Relaxed structures from a DFT study of a Si dangling bond (backed by two C and one N) near the interface of nitrided SiO2 on 4H-SiC(11-20)

They can include metastable forms and reference structures, such as a clean host or a free molecule. Learned potentials proposed many of the starting structures, and made any amorphous part.

A reaction's end (C68H4N12O60Si107, charge -1, net moment 1 μB), relaxed in HSE06:
251
Lattice="10.6618 0 0 0 10.0772 0 0.2082 1.0451 27.3764" pbc="T T T"
C 2.817 2.123 0.546
Si 2.629 0.22 0.619
Si 9.98 5.393 0.698
Si 6.208 7.817 0.738
C 6.303 9.689 0.732
Si 8.013 0.401 0.765
Si 6.273 2.85 0.805
N 0.918 4.744 0.814
Si 4.614 5.28 0.793
Si 0.936 7.856 0.803
N 6.233 4.603 0.935
N 4.641 7.036 0.927
N 10.006 7.15 0.932
N 1.002 9.619 0.899
N 7.851 2.14 0.961
H 0.365 2.36 1.313
C 8.948 4.66 2.144
C 3.618 9.657 2.147
Si 0.056 0.202 2.23
Si 5.367 0.269 2.219
Si 3.566 2.734 2.168
Si 8.883 2.766 2.234
C 3.589 4.639 2.221
Si 1.824 5.268 2.187
Si 7.178 5.277 2.224
C 1.886 7.159 2.246
C 7.206 7.161 2.18
Si 3.651 7.756 2.22
Si 8.976 7.787 2.206
C 8.945 9.674 2.191
C 5.346 2.148 2.27
C 10.601 2.052 2.3
Si 2.715 0.214 3.715
C 2.688 2.113 3.729
Si 0.915 2.744 3.741
C 0.941 4.637 3.75
Si 9.831 5.273 3.732
Si 6.296 7.792 3.745
C 6.279 9.684 3.75
Si 8.058 0.243 3.754
C 8.032 2.145 3.799
Si 6.255 2.762 3.782
C 6.285 4.656 3.781
Si 4.493 5.266 3.76
C 4.519 7.167 3.782
C 9.836 7.173 3.773
Si 0.966 7.78 3.771
C 0.941 9.663 3.781
Si 0.059 0.235 5.299
Si 5.386 0.234 5.281
C 0.048 2.129 5.308
C 5.366 2.128 5.309
Si 3.588 2.743 5.271
Si 8.935 2.754 5.307
C 3.604 4.633 5.296
C 8.941 4.645 5.287
Si 1.829 5.262 5.282
Si 7.166 5.277 5.298
C 1.846 7.157 5.307
C 7.178 7.172 5.291
Si 3.62 7.79 5.295
Si 8.952 7.794 5.294
C 3.609 9.679 5.279
C 8.943 9.683 5.296
C 2.71 2.128 6.83
C 8.041 2.131 6.847
Si 0.936 2.751 6.828
Si 6.264 2.755 6.827
C 0.942 4.639 6.831
C 6.273 4.644 6.837
Si 4.496 5.27 6.822
Si 9.832 5.274 6.818
C 4.506 7.167 6.837
C 9.839 7.168 6.833
Si 0.953 7.789 6.826
Si 6.281 7.794 6.816
C 0.946 9.678 6.844
C 6.275 9.682 6.824
Si 2.719 10.312 6.817
Si 8.052 10.315 6.825
Si 5.385 10.316 8.349
C 5.376 2.132 8.363
C 10.709 2.128 8.373
Si 3.601 2.753 8.362
Si 8.934 2.753 8.372
C 3.606 4.643 8.364
C 8.939 4.642 8.363
Si 1.831 5.273 8.356
Si 7.165 5.277 8.359
C 1.843 7.167 8.361
C 7.174 7.17 8.352
Si 3.616 7.794 8.362
Si 8.949 7.793 8.355
C 3.609 9.684 8.365
C 8.944 9.682 8.367
Si 10.719 10.312 8.375
C 2.709 2.131 9.914
C 8.039 2.131 9.915
Si 0.931 2.749 9.902
Si 6.264 2.759 9.887
C 0.939 4.639 9.896
C 6.273 4.648 9.898
Si 4.499 5.277 9.889
Si 9.825 5.271 9.894
C 4.513 7.174 9.902
C 9.843 7.166 9.889
Si 0.958 7.79 9.887
Si 6.289 7.797 9.878
C 0.948 9.68 9.928
C 6.279 9.685 9.881
Si 2.723 10.312 9.904
Si 8.055 10.315 9.897
C 5.379 2.145 11.419
C 10.701 2.125 11.439
Si 3.591 2.761 11.449
C 8.924 4.637 11.44
C 3.619 4.653 11.428
Si 1.834 5.265 11.419
Si 7.152 5.283 11.429
C 1.854 7.171 11.409
C 7.183 7.179 11.408
Si 3.634 7.796 11.438
Si 8.968 7.796 11.415
C 8.942 9.688 11.439
Si 5.399 10.321 11.405
Si 8.918 2.742 11.456
C 3.613 9.693 11.451
Si 10.719 10.305 11.472
Si 9.845 5.282 12.943
C 9.895 7.168 12.944
C 6.297 9.69 12.944
C 2.663 2.142 13.031
C 8.017 2.124 13.034
Si 0.888 2.718 12.999
Si 6.248 2.768 12.967
C 0.93 4.622 12.964
C 6.265 4.659 13.008
Si 4.48 5.287 12.982
C 4.559 7.169 13.001
Si 1.001 7.787 12.959
Si 6.324 7.795 12.958
Si 2.708 10.335 12.993
Si 8.074 10.296 13.001
C 0.953 9.676 13.076
N 5.219 2.142 14.241
N 2.021 7.104 14.222
N 10.571 2.004 14.311
N 3.488 4.624 14.296
N 7.33 7.137 14.255
N 9.015 9.576 14.337
Si 1.881 5.371 14.39
Si 7.244 5.382 14.448
Si 8.941 7.815 14.414
Si 5.348 10.458 14.355
Si 8.992 2.767 14.52
Si 3.641 2.874 14.454
C 8.998 4.669 14.528
Si 3.594 7.82 14.457
C 3.653 9.685 14.467
Si 10.599 10.332 14.557
H 3.144 10.038 15.373
O 6.346 10.132 15.573
O 0.914 5.163 15.707
O 9.643 7.112 15.726
H 8.419 2.279 15.792
O 6.472 4.949 15.801
Si 9.977 5.505 15.893
O 4.19 7.32 15.882
O 3.151 2.527 15.986
O 0.439 9.928 16.085
O 4.159 4.682 17.104
Si 5.737 5.055 17.215
Si 6.387 10.025 17.152
Si 3.337 3.327 17.4
O 9.527 5.064 17.383
Si 4.626 7.598 17.407
O 5.132 9.118 17.597
O 7.767 9.36 17.587
Si 0.532 10.007 17.718
O 6.393 1.418 17.766
O 5.819 6.567 17.762
O 0.393 1.475 18.133
O 1.908 3.59 18.069
O 6.403 4.004 18.234
O 1.956 9.472 18.271
O 3.392 7.349 18.414
O 4.219 2.517 18.498
O 10.071 9.184 18.56
Si 5.824 2.574 18.708
Si 0.949 2.695 19.018
Si 9.864 5.06 18.962
Si 8.519 9.309 19.008
O 0.403 6.109 19.258
Si 2.746 8.518 19.322
O 10.331 3.586 19.425
O 7.872 8.046 19.777
O 8.612 5.526 19.885
O 8.261 10.611 19.941
O 3.982 9.254 20.048
O 6.304 2.341 20.212
O 1.805 2.2 20.284
O 1.773 7.934 20.472
Si 0.631 6.828 20.697
Si 8.418 6.893 20.756
Si 7.204 1.225 20.967
O 9.882 7.454 21.196
O 6.149 10.16 21.443
Si 4.572 9.76 21.462
Si 2.371 1.856 21.749
O 3.733 1.009 21.768
O 0.986 5.727 21.817
O 7.46 6.647 22.018
O 8.048 1.988 22.114
O 1.191 1.016 22.48
O 4.328 8.591 22.542
O 2.764 3.158 22.608
O 9.703 4.106 22.656
O 7.023 4.249 22.923
Si 8.333 3.293 23.048
Si 0.208 5.161 23.127
Si 6.851 5.82 23.293
O 5.319 6.333 23.558
Si 4.943 7.902 23.867
O 10.206 6.344 23.978
O 1.343 4.603 24.091
O 6.391 8.551 24.096
Si 1.058 10.909 24.084
Si 2.436 3.437 24.182
O 1.916 9.634 24.535
O 10.174 10.8 24.469
O 8.561 2.802 24.574
O 7.716 6.002 24.652
O 1.722 2.119 24.79
O 3.784 3.713 25.014
O 8.904 8.263 25.023
O 7.598 10.527 25.008
Si 9.125 6.666 25.118
O 3.989 8.25 25.135
Si 8.907 1.365 25.221
Si 7.457 8.945 25.217
Si 2.838 9.204 25.792
Si 4.09 3.993 26.597
O 9.539 6.163 26.592
O 3.381 10.504 26.641
O 6.952 8.422 26.65
O 9.152 1.331 26.806
O 5.671 3.501 26.819
O 4.204 5.633 26.831
O 1.867 8.405 26.804
Si 1.439 4.286 27.134
H 5.971 11.083 27.219
